Relaxed crystal structures

TlLuO2 (P-3m1), relaxed in HSE06+D3:
{"group": "P-3m1", "cell": {"a": 3.54, "c": 11.823}, "sites": [["Lu", "2d", "1/3", "2/3", 0.1219], ["O", "2d", "1/3", "2/3", 0.9296], ["O", "2c", 0, 0, 0.2405], ["Tl", "2d", "1/3", "2/3", 0.6321]]}

TlLuO2 (R-3m), relaxed in HSE06+D3:
{"group": "R-3m", "cell": {"a": 3.537, "c": 35.662}, "sites": [["Lu", "6c", 0, 0, 0.3738], ["O", "6c", 0, 0, 0.31], ["O", "6c", 0, 0, 0.0798], ["Tl", "6c", 0, 0, 0.2111]]}

Tl2LuYO4 (P3m1), relaxed in HSE06+D3:
{"group": "P3m1", "cell": {"a": 3.569, "c": 11.816}, "sites": [["Lu", "1b", "1/3", "2/3", 0.1215], ["Y", "1c", "2/3", "1/3", 0.8756], ["O", "1b", "1/3", "2/3", 0.9306], ["O", "1c", "2/3", "1/3", 0.0724], ["O", "1a", 0, 0, 0.2412], ["O", "1a", 0, 0, 0.7566], ["Tl", "1c", "2/3", "1/3", 0.3658], ["Tl", "1b", "1/3", "2/3", 0.6281]]}

Tl2LuYO4 (P3m1), relaxed in r2SCAN:
{"group": "P3m1", "cell": {"a": 3.599, "c": 12.306}, "sites": [["Lu", "1b", "1/3", "2/3", 0.1167], ["Y", "1c", "2/3", "1/3", 0.8794], ["O", "1b", "1/3", "2/3", 0.9326], ["O", "1c", "2/3", "1/3", 0.0699], ["O", "1a", 0, 0, 0.2312], ["O", "1a", 0, 0, 0.7641], ["Tl", "1c", "2/3", "1/3", 0.3535], ["Tl", "1b", "1/3", "2/3", 0.6385]]}

Tl3LuO4 (P3m1), relaxed in HSE06+D3:
{"group": "P3m1", "cell": {"a": 3.522, "c": 12.115}, "sites": [["Lu", "1b", "1/3", "2/3", 0.1215], ["Tl", "1c", "2/3", "1/3", 0.8648], ["O", "1b", "1/3", "2/3", 0.9234], ["O", "1c", "2/3", "1/3", 0.0715], ["O", "1a", 0, 0, 0.2394], ["O", "1a", 0, 0, 0.7452], ["Tl", "1c", "2/3", "1/3", 0.3631], ["Tl", "1b", "1/3", "2/3", 0.6227]]}

Tl7O2F3 (R3m), relaxed in HSE06+D3:
{"group": "R3m", "cell": {"a": 3.612, "c": 72.186}, "sites": [["Tl", "3a", 0, 0, 0], ["F", "3a", 0, 0, 0.3507], ["Tl", "3a", 0, 0, 0.7211], ["O", "3a", 0, 0, 0.0752], ["Tl", "3a", 0, 0, 0.4284], ["F", "3a", 0, 0, 0.7993], ["Tl", "3a", 0, 0, 0.149], ["Tl", "3a", 0, 0, 0.8606], ["F", "3a", 0, 0, 0.2114], ["Tl", "3a", 0, 0, 0.5818], ["O", "3a", 0, 0, 0.9363], ["Tl", "3a", 0, 0, 0.2892]]}

Tl2CdHfO4 (P2/m), relaxed in HSE06+D3:
{"group": "P2/m", "cell": {"a": 6.078, "b": 3.434, "c": 11.908, "beta": 89.73}, "sites": [["Hf", "2m", 0.3356, 0, 0.1165], ["Cd", "2n", 0.8425, 0.5, 0.1317], ["O", "2m", 0.6547, 0, 0.0682], ["O", "2n", 0.1833, 0.5, 0.074], ["O", "2m", 0.0497, 0, 0.2436], ["O", "2n", 0.4788, 0.5, 0.2339], ["Tl", "2m", 0.677, 0, 0.3622], ["Tl", "2n", 0.1802, 0.5, 0.3701]]}

Tl2LuYO4 (P2/m), relaxed in HSE06+D3:
{"group": "P2/m", "cell": {"a": 6.18, "b": 3.571, "c": 11.826, "beta": 89.99}, "sites": [["Lu", "2m", 0.3332, 0, 0.1214], ["Y", "2n", 0.8334, 0.5, 0.1242], ["O", "2m", 0.6642, 0, 0.0706], ["O", "2n", 0.1695, 0.5, 0.0711], ["O", "2m", 0.0023, 0, 0.2419], ["O", "2n", 0.4984, 0.5, 0.2423], ["Tl", "2m", 0.6652, 0, 0.3691], ["Tl", "2n", 0.1682, 0.5, 0.3679]]}

Tl5Lu3Y2O10 (C2/m), relaxed in HSE06+D3:
{"group": "C2/m", "cell": {"a": 30.833, "b": 3.564, "c": 11.848, "beta": 89.99}, "sites": [["Y", "4i", 0.0665, 0, 0.1246], ["Y", "4i", 0.267, 0, 0.1235], ["Lu", "4i", 0.4663, 0, 0.1211], ["Lu", "4i", 0.6664, 0, 0.1221], ["Lu", "4i", 0.867, 0, 0.1208], ["O", "4i", 0.1338, 0, 0.071], ["O", "4i", 0.3343, 0, 0.0698], ["O", "4i", 0.5327, 0, 0.0705], ["O", "4i", 0.7326, 0, 0.0711], ["O", "4i", 0.9334, 0, 0.0708], ["O", "4i", -0.0006, 0, 0.2418], ["O", "4i", 0.1996, 0, 0.243], ["O", "4i", 0.4003, 0, 0.2403], ["O", "4i", 0.6003, 0, 0.2419], ["O", "4i", 0.8009, 0, 0.2405], ["Tl", "4i", 0.1335, 0, 0.3689], ["Tl", "4i", 0.3341, 0, 0.3673], ["Tl", "4i", 0.5328, 0, 0.3694], ["Tl", "4i", 0.7331, 0, 0.3688], ["Tl", "4i", 0.9333, 0, 0.3664]]}

Tl5Lu3Y2O10 (C2/m), relaxed in HSE06+D3:
{"group": "C2/m", "cell": {"a": 30.804, "b": 3.561, "c": 12.08, "beta": 99.77}, "sites": [["Y", "4i", 0.0749, 0, 0.1243], ["Y", "4i", 0.2752, 0, 0.1231], ["Lu", "4i", 0.4743, 0, 0.1206], ["Lu", "4i", 0.6745, 0, 0.1217], ["Lu", "4i", 0.8751, 0, 0.1204], ["O", "4i", 0.1385, 0, 0.0705], ["O", "4i", 0.339, 0, 0.0697], ["O", "4i", 0.5374, 0, 0.0704], ["O", "4i", 0.7373, 0, 0.0707], ["O", "4i", 0.9381, 0, 0.07], ["O", "4i", 0.0152, 0, 0.2408], ["O", "4i", 0.2156, 0, 0.2418], ["O", "4i", 0.4164, 0, 0.2387], ["O", "4i", 0.6166, 0, 0.2407], ["O", "4i", 0.8168, 0, 0.2397], ["Tl", "4i", 0.1579, 0, 0.3677], ["Tl", "4i", 0.3585, 0, 0.3664], ["Tl", "4i", 0.5571, 0, 0.3686], ["Tl", "4i", 0.7576, 0, 0.3675], ["Tl", "4i", 0.9575, 0, 0.3651]]}

Tl5Lu3Y2O10 (C2/m), relaxed in HSE06+D3:
{"group": "C2/m", "cell": {"a": 29.268, "b": 3.386, "c": 6.869, "beta": 106.03}, "sites": [["Lu", "2a", 0, 0, 0], ["Y", "4i", 0.1964, 0, -0.0591], ["Lu", "4i", 0.4031, 0, 0.0247], ["O", "4i", 0.144, 0, 0.1428], ["O", "4i", 0.3511, 0, 0.2064], ["O", "4i", 0.5451, 0, 0.1595], ["O", "4i", 0.7351, 0, 0.1396], ["O", "4i", 0.947, 0, 0.1816], ["Tl", "2d", 0, 0.5, 0.5], ["Tl", "4i", 0.1005, 0, 0.4794], ["Tl", "4i", 0.3025, 0, 0.6039]]}
